Relaxed point defects in Sc3Zn3N (Fd-3m)

Each is one defect in a periodic cell, named by the atoms that it adds and removes. Nearby atoms may have rearranged, and its site needn't be the most stable one. Unless it was free, the lattice is the bulk crystal's, which may come from another functional.

One Zn vacancy (N8Sc24Zn23), relaxed in r2SCAN:
55
Lattice="5.9977 0 5.9977 0 -5.9977 -5.9977 17.9932 17.9932 11.9954" pbc="T T T"
Zn 2.461 -3.537 -3.543
Zn 0 -2.999 -2.999
Sc 4.488 -3.729 -1.506
Sc 2.269 -1.509 -1.506
Sc 7.499 1.501 -0.739
N 2.999 -2.999 0
N 5.993 -0.005 0.014
Zn 6.546 -3.575 0.556
Zn 2.423 0.548 0.556
Sc 4.496 -1.502 0.721
Sc 7.494 -0.719 1.516
Sc 5.279 1.496 1.516
Sc 9.736 1.502 1.502
Sc 7.499 3.738 1.502
Zn 2.999 0 2.999
N 8.999 0.004 3.006
N 6.001 3.001 3.006
Zn 8.997 5.998 2.999
Zn 9.542 3.544 3.54
Zn 11.453 5.455 3.537
Zn 5.444 -0.554 3.578
Sc 7.507 1.509 3.737
Sc 13.496 7.499 3.73
Sc 10.486 0.741 4.509
Sc 6.738 4.488 4.509
Zn 11.45 3.537 5.457
Zn 9.535 5.452 5.457
Zn 8.996 2.998 5.998
Zn 11.995 5.998 5.998
N 8.997 8.997 5.998
Zn 14.995 8.998 5.998
Zn 14.456 6.543 6.538
Zn 12.541 8.459 6.538
Sc 17.252 7.507 7.486
Sc 13.505 11.255 7.486
Sc 10.495 4.497 8.266
Sc 16.484 10.487 8.258
Zn 18.547 12.549 8.417
Zn 12.538 6.541 8.459
Zn 14.449 8.451 8.456
Zn 11.995 8.997 8.997
N 17.99 8.995 8.989
N 14.992 11.992 8.989
Sc 16.492 8.257 10.493
Sc 14.255 10.494 10.493
Sc 18.712 10.5 10.479
Sc 16.497 12.715 10.479
Sc 19.495 13.497 11.274
Zn 21.568 11.447 11.439
Zn 17.445 15.571 11.439
N 17.998 12 11.981
Sc 16.492 10.494 12.734
Sc 21.722 13.505 13.501
Sc 19.502 15.724 13.501
Zn 21.53 15.532 15.539
